Relaxed structures from a DFT study of the etch step (*N)2SiF2 + H(g) → (*N)SiF2• + *NH (H• breaking the Si-N back bond, from the N side; once the site has reacted with 1 HF; the site also has a dative bond to *NH2) on β-Si3N4(0001) with 6.0 NH2 and 6.0 NH per nm²

They can include metastable forms and reference structures, such as a clean host or a free molecule. Learned potentials proposed many of the starting structures, and made any amorphous part.

A slab (F2H45N68Si45, net moment 1 μB), relaxed in r2SCAN+rVV10 with the first 60 atoms held:
160
Lattice="13.1581 0 0 -6.5791 11.3953 0 0 0 22.5" pbc="T T F"
H 10.907 0.976 6
H 6.859 1.361 6
H 1.971 1.461 6
H 4.328 4.775 6
H 0.28 5.159 6
H 8.55 5.26 6
H -2.251 8.573 6
H 6.859 8.958 6
H 1.971 9.058 6
H 4.546 1.866 6.36
H -0.657 2.727 6.36
H 9.269 3.005 6.359
H -2.033 5.664 6.36
H 5.922 6.525 6.36
H 2.689 6.803 6.359
H 4.546 9.463 6.36
H -0.657 10.323 6.36
H -3.89 10.602 6.359
N 8.772 0 7.197
Si 10.487 0.212 7.197
Si 7.731 1.379 7.197
Si 1.52 2.207 7.197
N -0.203 2.392 7.197
N 4.609 2.426 7.197
N 8.752 2.779 7.197
N 2.193 3.798 7.197
Si 3.908 4.011 7.197
Si 1.152 5.177 7.197
Si 8.099 6.006 7.197
N -1.97 6.225 7.197
N 6.376 6.191 7.197
N 2.173 6.577 7.197
N -4.386 7.597 7.197
Si -2.672 7.809 7.197
Si 7.731 8.975 7.197
Si 1.52 9.804 7.197
N -0.203 9.989 7.197
N 4.609 10.023 7.197
N -4.406 10.375 7.197
N 4.386 0 8.649
N 10.985 1.02 8.649
N 1.97 1.372 8.649
N 6.783 1.406 8.649
Si 5.059 1.591 8.649
Si -1.152 2.42 8.649
Si 9.251 3.586 8.649
N -2.193 3.799 8.649
N 4.406 4.818 8.649
N 0.203 5.205 8.649
N 8.549 5.171 8.649
Si -1.52 5.389 8.649
Si 5.427 6.218 8.649
Si 2.672 7.384 8.649
N 4.386 7.597 8.649
N -2.173 8.617 8.649
N 1.97 8.969 8.649
N 6.782 9.003 8.649
Si 5.059 9.188 8.649
Si -1.152 10.017 8.649
Si -3.908 11.183 8.649
Si 10.494 0.191 10.094
Si 7.745 1.373 10.093
Si 1.515 2.192 10.144
N -0.216 2.4 10.084
N 4.627 2.422 10.093
N 8.765 2.782 10.095
N 2.195 3.787 10.124
Si 3.91 4.002 10.098
Si 1.165 5.173 10.097
Si 8.085 6.015 10.097
N -1.948 6.223 10.094
N 6.361 6.192 10.092
N 2.171 6.588 10.094
N -4.384 7.6 10.119
Si -2.665 7.806 10.105
Si 7.741 8.991 10.101
Si 1.498 9.797 10.102
N -0.224 9.989 10.099
N 4.623 10.008 10.098
N -4.399 10.398 10.111
N 2.201 11.383 10.117
N 6.816 1.376 11.541
Si 5.104 1.605 11.55
Si -1.204 2.427 11.481
Si 9.237 3.612 11.543
N 4.378 4.834 11.536
N 8.533 5.182 11.549
Si -1.489 5.399 11.549
Si 5.411 6.21 11.549
N 6.788 8.979 11.547
N 10.992 1.001 11.556
N 1.906 1.384 11.626
N -2.202 3.817 11.623
N 0.227 5.163 11.558
Si 2.659 7.39 11.558
N -2.182 8.611 11.56
N 1.944 8.964 11.557
Si 5.078 9.175 11.555
Si -1.181 10.02 11.561
Si -3.926 11.224 11.585
N 4.384 0.028 11.657
N 4.377 7.598 11.654
N -0.209 2.437 12.931
N 4.76 2.564 12.92
N 8.749 2.725 12.919
N 6.413 6.189 12.936
N -1.99 6.267 12.926
N 2.162 6.511 12.943
N -0.169 10.014 12.944
N 4.574 10.043 12.945
N -4.46 10.312 12.935
Si 10.458 0.201 13.01
Si 7.725 1.363 13.014
Si 3.925 4.044 13.01
Si 1.179 5.12 13.017
Si 8.109 6.006 13.012
Si -2.685 7.828 13.036
Si 7.71 8.936 13.016
Si 1.523 9.798 13.015
N 2.184 11.389 13.149
N 2.225 3.754 13.186
N 8.77 7.586 13.152
Si 1.63 2.129 13.267
H -0.392 3.314 13.452
H -0.71 1.779 13.572
H 2.918 6.477 13.627
H 6.072 6.857 13.627
H 4.134 9.405 13.61
H -0.515 10.671 13.639
H 4.49 1.94 13.671
H -2.297 5.638 13.66
H 9.137 3.12 13.765
H -4.096 10.685 13.799
F 2.852 1.203 13.935
N 11.104 0.971 14.422
N 0.144 4.989 14.392
N 4.299 4.966 14.427
N 6.727 8.833 14.431
N 2.107 8.983 14.42
N 6.792 1.313 14.466
N 8.628 5.171 14.45
N -2.182 8.494 14.538
H 5.267 5.171 14.623
H -0.464 5.756 14.634
H 1.797 8.036 14.583
H -1.221 8.806 14.568
H 6.051 9.561 14.601
H 6.199 2.092 14.706
F 0.995 2.001 14.837
H 8.005 4.455 14.801
H 10.582 1.664 14.935
H 11.685 0.431 15.046
H -2.772 9.189 14.969
H 0.554 4.546 15.203
H 8.864 5.807 15.201
H 7.273 0.946 15.274
H 3.806 4.657 15.255
H 7.22 8.575 15.274
H 2.092 9.53 15.27
H 3.175 2.745 16.083

A slab (F2H45N68Si45, net moment 1 μB), relaxed in r2SCAN+rVV10 with the first 60 atoms held:
160
Lattice="13.1581 0 0 -6.5791 11.3953 0 0 0 22.5" pbc="T T F"
H 10.907 0.976 6
H 6.859 1.361 6
H 1.971 1.461 6
H 4.328 4.775 6
H 0.28 5.159 6
H 8.55 5.26 6
H -2.251 8.573 6
H 6.859 8.958 6
H 1.971 9.058 6
H 4.546 1.866 6.36
H -0.657 2.727 6.36
H 9.269 3.005 6.359
H -2.033 5.664 6.36
H 5.922 6.525 6.36
H 2.689 6.803 6.359
H 4.546 9.463 6.36
H -0.657 10.323 6.36
H -3.89 10.602 6.359
N 8.772 0 7.197
Si 10.487 0.212 7.197
Si 7.731 1.379 7.197
Si 1.52 2.207 7.197
N -0.203 2.392 7.197
N 4.609 2.426 7.197
N 8.752 2.779 7.197
N 2.193 3.798 7.197
Si 3.908 4.011 7.197
Si 1.152 5.177 7.197
Si 8.099 6.006 7.197
N -1.97 6.225 7.197
N 6.376 6.191 7.197
N 2.173 6.577 7.197
N -4.386 7.597 7.197
Si -2.672 7.809 7.197
Si 7.731 8.975 7.197
Si 1.52 9.804 7.197
N -0.203 9.989 7.197
N 4.609 10.023 7.197
N -4.406 10.375 7.197
N 4.386 0 8.649
N 10.985 1.02 8.649
N 1.97 1.372 8.649
N 6.783 1.406 8.649
Si 5.059 1.591 8.649
Si -1.152 2.42 8.649
Si 9.251 3.586 8.649
N -2.193 3.799 8.649
N 4.406 4.818 8.649
N 0.203 5.205 8.649
N 8.549 5.171 8.649
Si -1.52 5.389 8.649
Si 5.427 6.218 8.649
Si 2.672 7.384 8.649
N 4.386 7.597 8.649
N -2.173 8.617 8.649
N 1.97 8.969 8.649
N 6.782 9.003 8.649
Si 5.059 9.188 8.649
Si -1.152 10.017 8.649
Si -3.908 11.183 8.649
N -4.334 10.297 10.048
N 8.774 0.023 10.118
Si 10.492 0.203 10.106
Si 7.738 1.409 10.108
Si 1.497 2.188 10.124
N -0.226 2.409 10.103
N 4.595 2.411 10.091
N 8.769 2.808 10.108
Si 3.904 4.004 10.114
Si 1.154 5.19 10.129
Si 8.083 5.999 10.101
N -1.949 6.219 10.101
N 6.36 6.186 10.091
N 2.179 6.59 10.097
N 8.765 7.583 10.122
Si -2.674 7.801 10.098
Si 7.727 8.958 10.098
Si 1.518 9.825 10.092
N -0.205 9.993 10.08
N 4.616 10.019 10.088
N 2.181 3.777 10.181
Si -3.802 11.117 11.442
N 1.851 1.178 11.502
Si -1.21 2.415 11.52
Si 2.674 7.447 11.537
N -2.195 8.644 11.537
N 1.956 9.008 11.538
Si -1.123 9.998 11.544
N 4.436 0.001 11.621
N 11 0.996 11.575
N 6.789 1.46 11.554
Si 5.075 1.615 11.56
Si 9.239 3.629 11.575
N 4.388 4.816 11.565
N 0.23 5.239 11.607
N 8.556 5.208 11.558
Si -1.494 5.417 11.58
Si 5.412 6.214 11.552
N 4.394 7.61 11.616
N 6.793 9.089 11.56
Si 5.057 9.203 11.564
N -2.181 3.816 11.683
H 0.641 3.135 12.762
N -0.027 2.359 12.878
N 4.477 2.462 12.907
N 8.725 2.763 12.947
N 6.445 6.246 12.9
N -2.021 6.306 12.936
N 2.166 6.663 12.949
N -0.155 9.99 12.934
N 4.46 10.029 12.924
Si 1.139 0.901 13.038
Si 7.696 1.398 13.037
Si 8.134 6.074 13.012
Si -2.673 7.882 13.024
Si 7.684 9.006 13.046
Si 1.541 9.82 13.026
N -4.478 10.519 12.959
N 8.732 0.034 13.136
Si 10.436 0.227 13.053
Si 3.917 4.071 13.065
Si 1.128 5.34 13.117
N -4.38 7.688 13.119
N 2.209 4.022 13.358
F 13.071 0.054 13.619
H 4.069 9.391 13.616
H -0.524 10.625 13.64
H 4.218 1.843 13.667
H -0.55 2.536 13.742
H 9.383 2.874 13.711
H -2.395 5.685 13.654
H 2.897 6.673 13.657
H 6.034 6.778 13.663
H -3.737 10.45 13.669
H 2.014 3.411 14.143
F 1.948 1.388 14.334
N 6.691 1.317 14.428
N 8.698 5.291 14.435
N -2.306 8.824 14.413
N 10.871 1.145 14.457
N 4.499 4.896 14.453
N 0.113 5.232 14.489
N 6.754 8.876 14.462
N 2.1 9.056 14.463
H 6.112 2.109 14.672
H 8.301 4.4 14.699
H 5.484 4.945 14.666
H -0.602 5.925 14.65
H 1.719 8.162 14.733
H -1.343 8.993 14.666
H 6.085 9.572 14.743
H 11.68 0.855 14.986
H 10.11 1.293 15.109
H -2.846 8.587 15.238
H 7.132 0.944 15.261
H 3.954 4.799 15.299
H 8.797 5.877 15.255
H 7.186 8.423 15.256
H 2.161 9.67 15.266
H 0.575 4.998 15.359

A slab (F2H45N68Si45, net moment 1 μB), relaxed in r2SCAN+rVV10 with the first 60 atoms held:
160
Lattice="13.1581 0 0 -6.5791 11.3953 0 0 0 22.5" pbc="T T F"
H 10.907 0.976 6
H 6.859 1.361 6
H 1.971 1.461 6
H 4.328 4.775 6
H 0.28 5.159 6
H 8.55 5.26 6
H -2.251 8.573 6
H 6.859 8.958 6
H 1.971 9.058 6
H 4.546 1.866 6.36
H -0.657 2.727 6.36
H 9.269 3.005 6.359
H -2.033 5.664 6.36
H 5.922 6.525 6.36
H 2.689 6.803 6.359
H 4.546 9.463 6.36
H -0.657 10.323 6.36
H -3.89 10.602 6.359
N 8.772 0 7.197
Si 10.487 0.212 7.197
Si 7.731 1.379 7.197
Si 1.52 2.207 7.197
N -0.203 2.392 7.197
N 4.609 2.426 7.197
N 8.752 2.779 7.197
N 2.193 3.798 7.197
Si 3.908 4.011 7.197
Si 1.152 5.177 7.197
Si 8.099 6.006 7.197
N -1.97 6.225 7.197
N 6.376 6.191 7.197
N 2.173 6.577 7.197
N -4.386 7.597 7.197
Si -2.672 7.809 7.197
Si 7.731 8.975 7.197
Si 1.52 9.804 7.197
N -0.203 9.989 7.197
N 4.609 10.023 7.197
N -4.406 10.375 7.197
N 4.386 0 8.649
N 10.985 1.02 8.649
N 1.97 1.372 8.649
N 6.783 1.406 8.649
Si 5.059 1.591 8.649
Si -1.152 2.42 8.649
Si 9.251 3.586 8.649
N -2.193 3.799 8.649
N 4.406 4.818 8.649
N 0.203 5.205 8.649
N 8.549 5.171 8.649
Si -1.52 5.389 8.649
Si 5.427 6.218 8.649
Si 2.672 7.384 8.649
N 4.386 7.597 8.649
N -2.173 8.617 8.649
N 1.97 8.969 8.649
N 6.782 9.003 8.649
Si 5.059 9.188 8.649
Si -1.152 10.017 8.649
Si -3.908 11.183 8.649
N -4.334 10.297 10.048
N 8.774 0.023 10.118
Si 10.492 0.203 10.106
Si 7.738 1.409 10.108
Si 1.497 2.188 10.124
N -0.226 2.409 10.103
N 4.595 2.411 10.091
N 8.769 2.809 10.108
Si 3.904 4.004 10.114
Si 1.154 5.19 10.129
Si 8.083 5.999 10.101
N -1.949 6.219 10.101
N 6.36 6.186 10.091
N 2.179 6.59 10.097
N 8.765 7.583 10.122
Si -2.674 7.801 10.098
Si 7.727 8.957 10.098
Si 1.518 9.825 10.092
N -0.205 9.993 10.08
N 4.615 10.019 10.088
N 2.181 3.777 10.181
Si -3.802 11.117 11.442
N 1.851 1.178 11.502
Si -1.21 2.415 11.52
Si 2.673 7.447 11.537
N -2.196 8.644 11.538
N 1.957 9.009 11.538
Si -1.122 9.998 11.544
N 4.436 0.001 11.621
N 11.001 0.996 11.575
N 6.789 1.459 11.554
Si 5.076 1.615 11.56
Si 9.238 3.629 11.575
N 4.388 4.817 11.564
N 0.23 5.238 11.607
N 8.556 5.208 11.558
Si -1.494 5.417 11.58
Si 5.411 6.215 11.552
N 4.394 7.61 11.616
N 6.793 9.089 11.56
Si 5.057 9.203 11.564
N -2.181 3.816 11.684
H 0.646 3.134 12.753
N -0.024 2.36 12.876
N 4.479 2.463 12.908
N 8.724 2.763 12.947
N 6.444 6.247 12.9
N -2.021 6.306 12.937
N 2.164 6.664 12.949
N -0.154 9.988 12.934
N 4.461 10.029 12.924
Si 1.14 0.901 13.038
Si 7.696 1.397 13.037
Si 8.133 6.074 13.011
Si -2.673 7.882 13.024
Si 7.683 9.005 13.046
Si 1.542 9.82 13.027
N -4.479 10.52 12.959
N 8.733 0.034 13.136
Si 10.436 0.227 13.053
Si 3.919 4.073 13.064
Si 1.128 5.339 13.116
N -4.381 7.688 13.119
N 2.211 4.021 13.356
F 13.072 0.057 13.624
H 4.073 9.392 13.618
H -0.524 10.621 13.642
H 4.221 1.844 13.668
H -0.543 2.547 13.741
H 9.388 2.867 13.708
H -2.396 5.686 13.655
H 2.893 6.675 13.658
H 6.033 6.778 13.662
H -3.738 10.45 13.669
H 2.015 3.41 14.14
F 1.95 1.389 14.334
N 6.692 1.316 14.428
N 8.694 5.292 14.436
N -2.308 8.824 14.414
N 10.868 1.147 14.456
N 4.497 4.899 14.452
N 0.113 5.224 14.487
N 6.754 8.876 14.462
N 2.101 9.057 14.463
H 6.115 2.109 14.674
H 8.299 4.397 14.693
H 5.482 4.953 14.668
H -0.604 5.913 14.653
H 1.718 8.164 14.736
H -1.345 8.99 14.669
H 6.09 9.576 14.747
H 11.685 0.871 14.981
H 10.109 1.288 15.112
H -2.849 8.585 15.238
H 7.133 0.942 15.26
H 3.948 4.812 15.296
H 8.771 5.878 15.259
H 7.186 8.42 15.255
H 2.165 9.672 15.267
H 0.571 4.977 15.355

A slab (F2H45N68Si45, net moment 1 μB), relaxed in r2SCAN+rVV10 with the first 60 atoms held:
160
Lattice="13.1581 0 0 -6.5791 11.3953 0 0 0 22.5" pbc="T T F"
H 10.907 0.976 6
H 6.859 1.361 6
H 1.971 1.461 6
H 4.328 4.775 6
H 0.28 5.159 6
H 8.55 5.26 6
H -2.251 8.573 6
H 6.859 8.958 6
H 1.971 9.058 6
H 4.546 1.866 6.36
H -0.657 2.727 6.36
H 9.268 3.005 6.359
H -2.033 5.664 6.36
H 5.922 6.525 6.36
H 2.69 6.803 6.359
H 4.546 9.463 6.36
H -0.657 10.323 6.36
H -3.89 10.602 6.359
N 8.772 0 7.197
Si 10.487 0.212 7.197
Si 7.731 1.378 7.197
Si 1.52 2.207 7.197
N -0.203 2.392 7.197
N 4.609 2.426 7.197
N 8.752 2.779 7.197
N 2.193 3.798 7.197
Si 3.908 4.011 7.197
Si 1.152 5.177 7.197
Si 8.099 6.006 7.197
N -1.97 6.225 7.197
N 6.376 6.19 7.197
N 2.173 6.577 7.197
N -4.386 7.597 7.197
Si -2.672 7.809 7.197
Si 7.731 8.975 7.197
Si 1.52 9.804 7.197
N -0.203 9.989 7.197
N 4.609 10.023 7.197
N -4.406 10.375 7.197
N 4.386 0 8.649
N 10.985 1.02 8.649
N 1.97 1.372 8.649
N 6.782 1.406 8.649
Si 5.059 1.591 8.649
Si -1.152 2.42 8.649
Si 9.251 3.586 8.649
N -2.193 3.798 8.649
N 4.406 4.818 8.649
N 0.203 5.205 8.649
N 8.549 5.171 8.649
Si -1.52 5.39 8.649
Si 5.427 6.218 8.649
Si 2.672 7.384 8.649
N 4.386 7.597 8.649
N -2.173 8.617 8.649
N 1.97 8.969 8.649
N 6.782 9.003 8.649
Si 5.059 9.188 8.649
Si -1.152 10.017 8.649
Si -3.908 11.183 8.649
N 8.781 0.009 10.135
Si 10.504 0.208 10.113
Si 7.732 1.391 10.103
Si 1.504 2.215 10.091
N -0.224 2.421 10.111
N 4.621 2.419 10.091
N 8.76 2.791 10.1
N 2.189 3.802 10.148
Si 3.908 4 10.112
Si 1.157 5.19 10.113
Si 8.077 5.998 10.103
N -1.951 6.225 10.086
N 6.35 6.171 10.101
N 2.176 6.594 10.095
N 8.768 7.579 10.126
Si -2.672 7.803 10.1
Si 7.742 8.968 10.096
Si 1.511 9.812 10.099
N -0.213 9.987 10.094
N 4.623 10.017 10.098
N -4.353 10.326 10.073
N 1.959 1.274 11.41
Si -1.502 5.405 11.541
Si 2.679 7.413 11.543
Si -3.889 11.149 11.526
N 11.018 1.005 11.59
N 6.786 1.419 11.555
Si 5.057 1.588 11.552
Si -1.169 2.44 11.562
Si 9.244 3.616 11.55
N -2.199 3.822 11.615
N 4.367 4.803 11.583
N 0.222 5.21 11.582
N 8.528 5.182 11.561
Si 5.403 6.193 11.563
N 4.396 7.601 11.637
N -2.181 8.606 11.555
N 1.959 8.981 11.55
N 6.805 9.017 11.554
Si 5.089 9.183 11.553
Si -1.156 9.995 11.556
N -2.178 11.382 11.652
H 1.654 1.599 12.326
N 4.511 2.457 12.916
N 8.756 2.724 12.926
N 6.422 6.214 12.933
N -2.053 6.268 12.895
N 2.199 6.555 12.93
N -0.159 9.995 12.946
N 4.568 10.035 12.946
N -4.45 10.37 12.944
Si 10.455 0.193 13.029
Si 7.715 1.371 13.015
Si 8.115 6.031 13.016
Si -2.693 7.839 13.032
Si 7.715 8.983 13.032
Si 1.535 9.799 13.017
N 8.752 0.003 13.148
N -0.301 2.538 13.12
Si 3.866 4.035 13.07
Si 1.13 5.241 13.074
N -4.395 7.622 13.174
N 2.154 3.888 13.42
H -0.593 3.436 13.527
H 2.948 6.519 13.62
H 6.069 6.871 13.627
H 4.136 9.39 13.609
H -0.494 10.687 13.616
H 4.21 1.829 13.652
H -0.822 1.868 13.721
H -2.311 5.643 13.651
H 9.17 3.096 13.77
H -3.92 10.624 13.767
Si 1.568 2.474 14.232
N 6.733 1.326 14.43
N 4.408 4.92 14.449
N 0.067 5.321 14.421
N 6.727 8.878 14.441
N 2.12 8.997 14.43
N 11.055 0.906 14.495
N 8.626 5.188 14.451
H -0.53 6.127 14.526
N -2.175 8.524 14.515
H 6.052 2.052 14.595
H 5.395 5.099 14.554
H 1.8 8.057 14.612
H -1.263 8.95 14.564
H 6.042 9.597 14.609
H 8.016 4.45 14.778
H 10.492 1.545 15.034
H 11.604 0.322 15.106
H -2.838 8.985 15.117
F 2.887 2.037 15.153
H 8.843 5.81 15.219
H 7.178 1.021 15.283
H 3.985 4.615 15.315
H 0.409 4.977 15.305
H 7.201 8.599 15.287
H 2.099 9.561 15.269
F 0.632 2.819 15.513

A slab (F2H45N68Si45, net moment 1 μB), relaxed in r2SCAN+rVV10 with the first 60 atoms held:
160
Lattice="13.1581 0 0 -6.5791 11.3953 0 0 0 22.5" pbc="T T F"
H 10.907 0.976 6
H 6.859 1.361 6
H 1.971 1.461 6
H 4.328 4.775 6
H 0.28 5.159 6
H 8.55 5.26 6
H -2.251 8.573 6
H 6.859 8.958 6
H 1.971 9.058 6
H 4.546 1.866 6.36
H -0.657 2.727 6.36
H 9.269 3.005 6.359
H -2.033 5.664 6.36
H 5.922 6.525 6.36
H 2.689 6.803 6.359
H 4.546 9.463 6.36
H -0.657 10.323 6.36
H -3.89 10.602 6.359
N 8.772 0 7.197
Si 10.487 0.212 7.197
Si 7.731 1.379 7.197
Si 1.52 2.207 7.197
N -0.203 2.392 7.197
N 4.609 2.426 7.197
N 8.752 2.779 7.197
N 2.193 3.798 7.197
Si 3.908 4.011 7.197
Si 1.152 5.177 7.197
Si 8.099 6.006 7.197
N -1.97 6.225 7.197
N 6.376 6.191 7.197
N 2.173 6.577 7.197
N -4.386 7.597 7.197
Si -2.672 7.809 7.197
Si 7.731 8.975 7.197
Si 1.52 9.804 7.197
N -0.203 9.989 7.197
N 4.609 10.023 7.197
N -4.406 10.375 7.197
N 4.386 0 8.649
N 10.985 1.02 8.649
N 1.97 1.372 8.649
N 6.783 1.406 8.649
Si 5.059 1.591 8.649
Si -1.152 2.42 8.649
Si 9.251 3.586 8.649
N -2.193 3.799 8.649
N 4.406 4.818 8.649
N 0.203 5.205 8.649
N 8.549 5.171 8.649
Si -1.52 5.389 8.649
Si 5.427 6.218 8.649
Si 2.672 7.384 8.649
N 4.386 7.597 8.649
N -2.173 8.617 8.649
N 1.97 8.969 8.649
N 6.782 9.003 8.649
Si 5.059 9.188 8.649
Si -1.152 10.017 8.649
Si -3.908 11.183 8.649
N -4.334 10.297 10.048
N 8.775 0.023 10.119
Si 10.492 0.203 10.106
Si 7.738 1.409 10.108
Si 1.497 2.188 10.124
N -0.226 2.409 10.102
N 4.595 2.411 10.091
N 8.769 2.809 10.107
Si 3.904 4.004 10.114
Si 1.154 5.19 10.129
Si 8.083 5.999 10.101
N -1.95 6.219 10.101
N 6.36 6.187 10.091
N 2.179 6.59 10.098
N 8.765 7.583 10.122
Si -2.674 7.801 10.098
Si 7.727 8.957 10.098
Si 1.518 9.825 10.092
N -0.205 9.993 10.08
N 4.615 10.019 10.088
N 2.181 3.777 10.181
Si -3.802 11.117 11.441
N 1.851 1.177 11.502
Si -1.209 2.416 11.52
Si 2.672 7.446 11.538
N -2.195 8.645 11.537
N 1.956 9.008 11.538
Si -1.122 9.999 11.544
N 4.436 0.002 11.621
N 11.002 0.996 11.576
N 6.789 1.459 11.554
Si 5.076 1.615 11.56
Si 9.238 3.629 11.575
N 4.389 4.817 11.564
N 0.23 5.239 11.606
N 8.555 5.208 11.558
Si -1.494 5.418 11.58
Si 5.412 6.215 11.552
N 4.393 7.61 11.617
N 6.792 9.088 11.559
Si 5.057 9.203 11.564
N -2.181 3.816 11.684
H 0.659 3.131 12.734
N -0.018 2.365 12.872
N 4.479 2.462 12.907
N 8.725 2.763 12.947
N 6.445 6.247 12.9
N -2.021 6.307 12.936
N -0.154 9.992 12.933
N 4.463 10.029 12.924
Si 1.141 0.9 13.039
Si 7.696 1.398 13.037
Si 8.134 6.074 13.012
N 2.163 6.662 12.95
Si -2.673 7.883 13.024
Si 7.683 9.005 13.046
Si 1.542 9.821 13.027
N -4.481 10.521 12.959
N 8.735 0.034 13.138
Si 10.438 0.227 13.055
Si 3.92 4.072 13.065
Si 1.127 5.336 13.116
N -4.381 7.689 13.119
N 2.212 4.021 13.355
F 13.07 0.063 13.629
H 4.074 9.392 13.618
H -0.524 10.626 13.64
H 4.223 1.843 13.668
H -0.524 2.575 13.739
H 9.401 2.849 13.7
H -2.401 5.686 13.652
H 2.892 6.674 13.66
H 6.034 6.78 13.662
H -3.74 10.451 13.67
H 2.015 3.406 14.136
F 1.953 1.39 14.333
N 6.691 1.316 14.427
N 8.701 5.292 14.433
N -2.308 8.827 14.412
N 10.86 1.151 14.456
N 4.499 4.896 14.453
N 0.108 5.214 14.484
N 6.752 8.877 14.461
N 2.099 9.056 14.463
H 6.115 2.109 14.673
H 8.321 4.391 14.687
H 5.485 4.945 14.667
H -0.609 5.903 14.653
H 1.716 8.162 14.734
H -1.344 8.995 14.665
H 6.086 9.577 14.742
H 11.697 0.917 14.969
H 10.105 1.265 15.123
H -2.846 8.587 15.237
H 7.132 0.941 15.26
H 3.953 4.803 15.298
H 8.788 5.874 15.258
H 7.185 8.427 15.256
H 2.161 9.67 15.267
H 0.559 4.956 15.353

A slab (F2H45N68Si45, net moment 1 μB), relaxed in r2SCAN+rVV10 with the first 60 atoms held:
160
Lattice="13.1581 0 0 -6.5791 11.3953 0 0 0 22.5" pbc="T T F"
H 10.907 0.976 6
H 6.859 1.361 6
H 1.971 1.461 6
H 4.328 4.775 6
H 0.28 5.159 6
H 8.55 5.26 6
H -2.251 8.573 6
H 6.859 8.958 6
H 1.971 9.058 6
H 4.546 1.866 6.36
H -0.657 2.727 6.36
H 9.269 3.005 6.359
H -2.033 5.664 6.36
H 5.922 6.525 6.36
H 2.689 6.803 6.359
H 4.546 9.463 6.36
H -0.657 10.323 6.36
H -3.89 10.602 6.359
N 8.772 0 7.197
Si 10.487 0.212 7.197
Si 7.731 1.379 7.197
Si 1.52 2.207 7.197
N -0.203 2.392 7.197
N 4.609 2.426 7.197
N 8.752 2.779 7.197
N 2.193 3.798 7.197
Si 3.908 4.011 7.197
Si 1.152 5.177 7.197
Si 8.099 6.006 7.197
N -1.97 6.225 7.197
N 6.376 6.191 7.197
N 2.173 6.577 7.197
N -4.386 7.597 7.197
Si -2.672 7.809 7.197
Si 7.731 8.975 7.197
Si 1.52 9.804 7.197
N -0.203 9.989 7.197
N 4.609 10.023 7.197
N -4.406 10.375 7.197
N 4.386 0 8.649
N 10.985 1.02 8.649
N 1.97 1.372 8.649
N 6.783 1.406 8.649
Si 5.059 1.591 8.649
Si -1.152 2.42 8.649
Si 9.251 3.586 8.649
N -2.193 3.799 8.649
N 4.406 4.818 8.649
N 0.203 5.205 8.649
N 8.549 5.171 8.649
Si -1.52 5.389 8.649
Si 5.427 6.218 8.649
Si 2.672 7.384 8.649
N 4.386 7.597 8.649
N -2.173 8.617 8.649
N 1.97 8.969 8.649
N 6.782 9.003 8.649
Si 5.059 9.188 8.649
Si -1.152 10.017 8.649
Si -3.908 11.183 8.649
N -4.334 10.297 10.048
N 8.774 0.023 10.118
Si 10.492 0.203 10.106
Si 7.738 1.41 10.108
Si 1.496 2.188 10.125
N -0.226 2.409 10.103
N 4.595 2.411 10.091
N 8.769 2.809 10.108
Si 3.904 4.004 10.114
Si 1.155 5.19 10.129
Si 8.083 5.998 10.101
N -1.95 6.219 10.101
N 6.36 6.186 10.091
N 2.18 6.59 10.097
N 8.765 7.583 10.122
Si -2.674 7.801 10.098
Si 7.728 8.957 10.098
Si 1.518 9.826 10.092
N -0.205 9.993 10.08
N 4.616 10.019 10.088
N 2.181 3.777 10.182
Si -3.803 11.117 11.442
N 1.849 1.177 11.503
Si -1.209 2.415 11.521
Si 2.675 7.447 11.536
N -2.196 8.644 11.537
N 1.956 9.008 11.537
Si -1.123 9.999 11.544
N 4.435 0.002 11.621
N 11.001 0.996 11.576
N 6.789 1.46 11.554
Si 5.075 1.616 11.56
Si 9.239 3.629 11.575
N 4.388 4.816 11.565
N 0.23 5.24 11.607
N 8.555 5.207 11.558
Si -1.494 5.417 11.58
Si 5.412 6.214 11.552
N 4.395 7.61 11.615
N 6.794 9.089 11.559
Si 5.058 9.203 11.563
N -2.181 3.816 11.684
H 0.647 3.134 12.758
N -0.025 2.361 12.879
N 4.477 2.463 12.907
N 8.726 2.762 12.947
N 6.444 6.247 12.9
N -2.023 6.305 12.935
N 2.169 6.663 12.948
N -0.155 9.991 12.933
N 4.462 10.028 12.923
Si 1.139 0.9 13.04
Si 7.696 1.397 13.037
Si 8.134 6.073 13.012
Si -2.673 7.881 13.024
Si 7.683 9.005 13.046
Si 1.54 9.82 13.026
N -4.48 10.52 12.96
N 8.732 0.033 13.135
Si 10.436 0.225 13.052
Si 3.916 4.072 13.065
Si 1.129 5.342 13.116
N -4.381 7.688 13.119
N 2.208 4.022 13.357
F 13.071 0.058 13.629
H 4.071 9.39 13.615
H -0.525 10.625 13.641
H 4.22 1.844 13.668
H -0.543 2.547 13.744
H 9.394 2.859 13.706
H -2.398 5.685 13.654
H 2.9 6.673 13.656
H 6.036 6.783 13.661
H -3.739 10.45 13.67
H 2.012 3.417 14.145
F 1.953 1.39 14.333
N 6.691 1.316 14.428
N 8.697 5.29 14.434
N -2.304 8.822 14.414
N 10.864 1.145 14.457
N 4.495 4.898 14.452
N 0.113 5.237 14.488
N 6.753 8.873 14.462
N 2.1 9.058 14.463
H -0.604 5.928 14.644
H 6.114 2.109 14.673
H 8.311 4.39 14.686
H 5.48 4.952 14.668
H 1.722 8.163 14.735
H -1.339 8.987 14.662
H 6.086 9.571 14.745
H 11.682 0.869 14.98
H 10.102 1.267 15.114
H -2.837 8.576 15.24
H 7.13 0.939 15.26
H 3.946 4.812 15.297
H 8.774 5.872 15.26
H 7.19 8.426 15.255
H 2.16 9.673 15.266
H 0.576 5.011 15.359
